Relaxed crystal structures

Mg2Cd3TeS4 (Cm), relaxed in r2SCAN:
{"group": "Cm", "cell": {"a": 13.87, "b": 4.207, "c": 10.261, "beta": 120.15}, "sites": [["Te", "2a", 0, 0, 0], ["S", "2a", 0.1919, 0, 0.7899], ["S", "2a", 0.3842, 0, 0.5736], ["S", "2a", 0.6053, 0, 0.426], ["S", "2a", 0.8145, 0, 0.2165], ["Cd", "2a", -0.0122, 0, 0.7188], ["Cd", "2a", 0.7807, 0, 0.9474], ["Cd", "2a", 0.6215, 0, 0.1896], ["Mg", "2a", 0.1997, 0, 0.5554], ["Mg", "2a", 0.4049, 0, 0.3486]]}

Mg2Cd3TeS4 (P1), relaxed in r2SCAN:
{"group": "P1", "cell": {"a": 5.929, "b": 7.24, "c": 7.247, "alpha": 80.31, "beta": 66.05, "gamma": 65.95}, "sites": [["Te", "1a", 0, 0, 0], ["S", "1a", 0.8186, 0.5905, 0.777], ["S", "1a", 0.6128, 0.2133, 0.5777], ["S", "1a", 0.4279, 0.7929, 0.3971], ["S", "1a", 0.2042, 0.3982, 0.2104], ["Cd", "1a", 0.1819, 0.3181, 0.889], ["Cd", "1a", 0.3972, 0.677, 0.097], ["Cd", "1a", 0.9538, 0.8951, 0.6666], ["Mg", "1a", 0.5156, 0.1069, 0.3228], ["Mg", "1a", 0.7633, 0.4995, 0.4897]]}
